Relaxed crystal structures

CuWO3F2 (P21/m), relaxed in r2SCAN+U:
{"group": "P2_1/m", "cell": {"a": 3.688, "b": 9.605, "c": 5.232, "beta": 106.29}, "sites": [["Cu", "2a", 0, 0, 0], ["W", "2e", 0.2179, 0.25, 0.5326], ["O", "2e", 0.7494, 0.25, 0.6173], ["O", "4f", 0.1273, 0.1093, 0.3106], ["F", "4f", 0.3471, 0.1105, 0.8574]]}

CuHgMn2O6 (P1), relaxed in r2SCAN+U:
{"group": "P1", "cell": {"a": 5.695, "b": 5.4, "c": 5.903, "alpha": 53.58, "beta": 50.93, "gamma": 54.75}, "sites": [["Hg", "1a", 0.368, 0.368, 0.368], ["Cu", "1a", 0.6217, 0.6767, 0.6034], ["Mn", "1a", 0.1573, 0.1853, 0.1307], ["Mn", "1a", 0.8338, 0.8569, 0.8118], ["O", "1a", 0.5472, 0.9633, 0.1755], ["O", "1a", 0.222, 0.599, 0.872], ["O", "1a", 0.9219, 0.2624, 0.5178], ["O", "1a", 0.438, 0.0077, 0.8144], ["O", "1a", 0.828, 0.4284, 0.0112], ["O", "1a", -0.0087, 0.8233, 0.4268]]}
